Relaxed crystal structures

Tl2Hg3Ge2Te8 (C2), relaxed in r2SCAN+rVV10:
{"group": "C2", "cell": {"a": 10.828, "b": 8.837, "c": 10.667, "beta": 91.05}, "sites": [["Tl", "4c", 0.2415, 0, 0.7519], ["Hg", "2a", 0, 0.3313, 0], ["Hg", "2a", 0, 0.8042, 0], ["Hg", "2b", 0, 0.6504, 0.5], ["Ge", "4c", 0.238, 0.5041, 0.7549], ["Te", "4c", 0.0391, 0.3386, 0.7477], ["Te", "4c", 0.0553, 0.8576, 0.2507], ["Te", "4c", 0.2442, 0.6593, 0.5473], ["Te", "4c", 0.2571, 0.1606, 0.0439]]}

Cs2Hg3Ge2Te8 (C2), relaxed in r2SCAN+rVV10:
{"group": "C2", "cell": {"a": 11.273, "b": 9.376, "c": 11.093, "beta": 91.74}, "sites": [["Cs", "4c", 0.2071, 0, 0.7438], ["Hg", "2a", 0, 0.3506, 0], ["Hg", "2a", 0, 0.7444, 0], ["Hg", "2b", 0, 0.6602, 0.5], ["Ge", "4c", 0.2217, 0.4956, 0.7626], ["Te", "4c", 0.023, 0.3526, 0.7598], ["Te", "4c", 0.0916, 0.8394, 0.2427], ["Te", "4c", 0.2291, 0.6446, 0.5642], ["Te", "4c", 0.2692, 0.1573, 0.0498]]}

Tl2Hg3Ge2Se8 (C2), relaxed in r2SCAN+rVV10:
{"group": "C2", "cell": {"a": 10.169, "b": 8.358, "c": 10.063, "beta": 93.01}, "sites": [["Tl", "4c", 0.2327, 0, 0.7466], ["Hg", "2a", 0, 0.3236, 0], ["Hg", "2a", 0, 0.8162, 0], ["Hg", "2b", 0, 0.6408, 0.5], ["Ge", "4c", 0.2361, 0.5, 0.7615], ["Se", "4c", 0.0408, 0.344, 0.7509], ["Se", "4c", 0.0672, 0.848, 0.2462], ["Se", "4c", 0.2407, 0.6488, 0.5597], ["Se", "4c", 0.2526, 0.1537, 0.0463]]}

K2Hg3Ge2Te8 (C2), relaxed in r2SCAN+rVV10:
{"group": "C2", "cell": {"a": 10.89, "b": 9.13, "c": 10.72, "beta": 90.63}, "sites": [["K", "4c", 0.2358, 0, 0.747], ["Hg", "2a", 0, 0.3374, 0], ["Hg", "2a", 0, 0.7731, 0], ["Hg", "2b", 0, 0.6637, 0.5], ["Ge", "4c", 0.2343, 0.5007, 0.7568], ["Te", "4c", 0.0373, 0.3395, 0.751], ["Te", "4c", 0.0636, 0.8548, 0.2494], ["Te", "4c", 0.2408, 0.6576, 0.5541], ["Te", "4c", 0.2604, 0.1563, 0.0448]]}

Tl2Hg3Ge2Se8 (P222), relaxed in r2SCAN+rVV10:
{"group": "P222", "cell": {"a": 6.737, "b": 7.58, "c": 8.213}, "sites": [["Tl", "1a", 0, 0, 0], ["Tl", "1h", 0.5, 0.5, 0.5], ["Hg", "1c", 0, 0.5, 0], ["Hg", "2r", 0.5, 0, 0.3003], ["Ge", "1d", 0, 0, 0.5], ["Ge", "1e", 0.5, 0.5, 0], ["Se", "4u", 0.1972, 0.1926, 0.3388], ["Se", "4u", 0.286, 0.3242, 0.8384]]}

Tl2Hg3Ge2Te8 (P222), relaxed in r2SCAN+rVV10:
{"group": "P222", "cell": {"a": 7.17, "b": 8.099, "c": 8.618}, "sites": [["Tl", "1a", 0, 0, 0], ["Tl", "1h", 0.5, 0.5, 0.5], ["Hg", "1c", 0, 0.5, 0], ["Hg", "2r", 0.5, 0, 0.3039], ["Ge", "1d", 0, 0, 0.5], ["Ge", "1e", 0.5, 0.5, 0], ["Te", "4u", 0.2017, 0.2008, 0.3341], ["Te", "4u", 0.2771, 0.3202, 0.8317]]}
